Relaxed structures from a DFT study of a free-standing (101) film of 5 cation layers cut from tetragonal (P42/nmc) HfO2; indexed on a 3.6 × 3.6 × 5.2 Å cell, at +3% biaxial strain, bare

They can include metastable forms, forms that only their symmetry keeps from distorting, and reference structures, such as a clean host or a free molecule. Many lattices were held, and may come from another functional. Learned potentials proposed many of the starting structures, and made any amorphous part.

A bulk crystal (HfO2), relaxed in r2SCAN+rVV10 with the lattice of the film's plane held:
{"group": "P2_1/m", "cell": {"a": 3.526, "b": 3.672, "c": 5.21, "beta": 93.33}, "sites": [["Hf", "2e", 0.2693, 0.25, 0.7522], ["O", "2e", 0.2501, 0.75, 0.4471], ["O", "2e", 0.2519, 0.75, 0.9417]]}

A film (20 Hf and 40 O atoms), relaxed in r2SCAN+rVV10:
60
Lattice="7.3445 0 0 3.6722 6.4576 0 0 0 27.4" pbc="T T F"
O 7.805 6.359 6.996
O 5.393 4.165 7.232
O 7.32 0.177 7.394
O 9.045 3.612 7.419
Hf 3.542 4.593 7.875
Hf 7.184 4.731 8.005
Hf 5.372 1.034 8.096
Hf 1.554 1.587 8.175
O 3.605 2.191 8.471
O 7.011 2.4 8.573
O 9.204 5.721 9.01
O 5.861 6.211 8.958
O 3.999 4.399 9.806
O 7.279 4.445 10.141
O 1.642 2.018 10.184
O 5.294 1.516 10.29
Hf 7.035 2.515 10.741
Hf 3.534 2.629 10.767
Hf 5.397 5.631 10.87
Hf 8.977 5.836 11.015
O 7.309 0.223 11.334
O 3.457 0.149 11.456
O 5.396 3.702 11.728
O 9.538 4.065 11.767
O 3.443 2.247 12.826
O 7.484 2.488 12.766
O 9.116 6.317 13.096
O 5.377 5.956 13.189
Hf 3.503 0.423 13.62
Hf 7.262 0.616 13.645
Hf 9.26 3.551 13.754
Hf 5.673 3.743 13.779
O 7.474 4.668 14.209
O 3.734 4.309 14.303
O 1.698 1.677 14.633
O 5.739 1.92 14.575
O 6.986 0.102 15.633
O 3.785 0.465 15.671
O 5.721 4.02 15.942
O 9.214 3.943 16.064
Hf 3.873 4.788 16.385
Hf 7.454 4.993 16.529
Hf 5.646 1.537 16.633
Hf 2.144 1.652 16.658
O 3.886 2.651 17.11
O 7.538 2.149 17.215
O 5.574 6.18 17.259
O 8.854 6.225 17.593
O 6.99 4.414 18.441
O 3.649 4.904 18.39
O 2.168 1.768 18.826
O 5.574 1.975 18.928
Hf 7.626 2.58 19.225
Hf 3.808 3.133 19.303
Hf 5.668 5.894 19.394
Hf 9.309 6.032 19.525
O 7.479 0.555 19.98
O 9.204 3.99 20.005
O 3.787 0.003 20.167
O 5.047 4.265 20.404

A film (20 Hf and 40 O atoms), relaxed in r2SCAN+rVV10:
60
Lattice="7.3445 0 0 3.6722 6.4576 0 0 0 27.4" pbc="T T F"
O 6.769 6.243 7.016
O 9.209 4.152 7.277
O 7.3 0.109 7.473
O 5.617 3.558 7.454
Hf 3.729 4.462 7.925
Hf 1.894 0.943 8.11
Hf 7.416 4.668 8.061
Hf 5.71 1.547 8.206
O 3.66 2.151 8.301
O 7.618 2.353 8.645
O 8.719 6.19 9.024
O 5.433 5.636 9.076
O 3.231 4.242 9.85
O 5.597 2.07 10.195
O 2.054 1.478 10.302
O 7.349 4.421 10.261
Hf 7.601 2.424 10.769
Hf 3.748 2.562 10.939
Hf 9.265 5.568 10.876
Hf 5.716 5.826 11.056
O 7.367 0.149 11.158
O 3.922 0.253 11.532
O 9.181 3.626 11.815
O 5.058 4.08 11.871
O 6.926 2.2 12.733
O 1.887 0.048 13.103
O 3.668 2.341 13.07
O 9.406 5.928 13.173
Hf 3.903 0.35 13.661
Hf 7.422 0.545 13.807
Hf 5.599 3.475 13.751
Hf 9.354 3.801 13.848
O 7.35 4.577 13.906
O 3.906 4.619 14.36
O 5.445 1.586 14.733
O 1.414 2.083 14.777
O 3.241 0.144 15.613
O 7.342 0.326 15.946
O 9.213 4.506 15.895
O 5.758 3.853 16.008
Hf 3.899 4.783 16.447
Hf 1.947 1.399 16.644
Hf 7.428 4.935 16.713
Hf 5.69 1.753 16.78
O 3.69 2.578 16.95
O 7.614 2.559 17.293
O 5.451 5.94 17.564
O 4.962 0.053 17.661
O 3.133 4.717 18.326
O 5.564 2.398 18.836
O 7.284 4.655 18.78
O 2.099 1.703 18.854
Hf 7.632 2.617 19.344
Hf 3.685 3.118 19.345
Hf 9.088 5.837 19.551
Hf 5.667 6.043 19.596
O 7.283 0.572 19.881
O 9.147 3.831 20.304
O 3.779 0.23 20.374
O 4.826 4.435 20.384

A film (20 Hf and 40 O atoms), relaxed in r2SCAN+rVV10 with its symmetry held:
60
Lattice="7.3445 0 0 3.6722 6.4576 0 0 0 27" pbc="T T F"
O 3.672 0.197 7.012
O 7.344 0.197 7.012
O 5.508 3.857 7.234
O 9.181 3.857 7.234
Hf 3.672 4.774 7.765
Hf 7.344 4.774 7.765
Hf 1.836 1.385 7.953
Hf 5.508 1.385 7.953
O 3.672 2.286 8.43
O 7.344 2.286 8.43
O 5.508 5.997 8.73
O 9.181 5.997 8.73
O 3.672 4.524 9.803
O 7.344 4.524 9.803
O 1.836 1.735 10.079
O 5.508 1.735 10.079
Hf 3.672 2.64 10.575
Hf 7.344 2.64 10.575
Hf 5.508 5.765 10.751
Hf 9.181 5.765 10.751
O 3.672 0.182 11.236
O 7.344 0.182 11.236
O 5.508 3.872 11.506
O 9.181 3.872 11.506
O 3.672 2.387 12.637
O 7.344 2.387 12.637
O 5.508 6.092 12.961
O 9.181 6.092 12.961
Hf 3.672 0.517 13.435
Hf 7.344 0.517 13.435
Hf 5.508 3.652 13.565
Hf 9.181 3.652 13.565
O 3.672 4.534 14.039
O 7.344 4.534 14.039
O 1.836 1.781 14.363
O 5.508 1.781 14.363
O 3.672 0.296 15.494
O 7.344 0.296 15.494
O 5.508 3.986 15.764
O 9.181 3.986 15.764
Hf 3.672 4.861 16.249
Hf 7.344 4.861 16.249
Hf 1.836 1.529 16.425
Hf 5.508 1.529 16.425
O 3.672 2.433 16.921
O 7.344 2.433 16.921
O 5.508 6.102 17.197
O 9.181 6.102 17.197
O 3.672 4.629 18.27
O 7.344 4.629 18.27
O 1.836 1.882 18.57
O 5.508 1.882 18.57
Hf 3.672 2.783 19.047
Hf 7.344 2.783 19.047
Hf 5.508 5.852 19.235
Hf 9.181 5.852 19.235
O 3.672 0.311 19.766
O 7.344 0.311 19.766
O 5.508 3.971 19.988
O 9.181 3.971 19.988

A film (20 Hf and 40 O atoms), relaxed in r2SCAN+rVV10:
60
Lattice="7.3445 0 0 3.6722 6.4576 0 0 0 27.4" pbc="T T F"
O 7.914 6.244 7.014
O 5.474 4.157 7.274
O 7.382 0.112 7.472
O 9.063 3.559 7.451
Hf 3.608 4.46 7.923
Hf 5.446 0.944 8.109
Hf 7.266 4.67 8.06
Hf 1.628 1.55 8.204
O 3.677 2.154 8.289
O 7.063 2.355 8.644
O 5.964 6.192 9.024
O 9.249 5.636 9.075
O 4.107 4.241 9.848
O 1.742 2.074 10.193
O 5.281 1.479 10.299
O 7.333 4.422 10.261
Hf 7.081 2.425 10.768
Hf 3.589 2.563 10.942
Hf 5.417 5.569 10.874
Hf 8.965 5.827 11.055
O 7.314 0.151 11.155
O 3.414 0.256 11.532
O 5.5 3.626 11.815
O 9.624 4.082 11.872
O 7.756 2.201 12.733
O 5.45 0.05 13.102
O 3.669 2.342 13.072
O 5.275 5.928 13.173
Hf 3.434 0.35 13.662
Hf 7.259 0.547 13.808
Hf 9.083 3.476 13.752
Hf 5.328 3.802 13.848
O 7.331 4.578 13.906
O 3.431 4.62 14.361
O 1.891 1.587 14.733
O 5.923 2.084 14.778
O 4.096 0.145 15.614
O 7.339 0.326 15.947
O 5.469 4.507 15.896
O 8.924 3.854 16.009
Hf 3.439 4.784 16.448
Hf 5.391 1.4 16.645
Hf 7.254 4.936 16.715
Hf 1.648 1.754 16.781
O 3.647 2.578 16.951
O 7.068 2.56 17.293
O 9.231 5.94 17.565
O 2.374 0.053 17.663
O 4.204 4.717 18.328
O 1.773 2.399 18.837
O 7.397 4.655 18.782
O 5.238 1.704 18.855
Hf 7.049 2.618 19.345
Hf 3.652 3.118 19.347
Hf 5.594 5.838 19.553
Hf 9.015 6.043 19.597
O 7.398 0.572 19.882
O 5.534 3.832 20.306
O 3.558 0.231 20.375
O 9.855 4.435 20.386
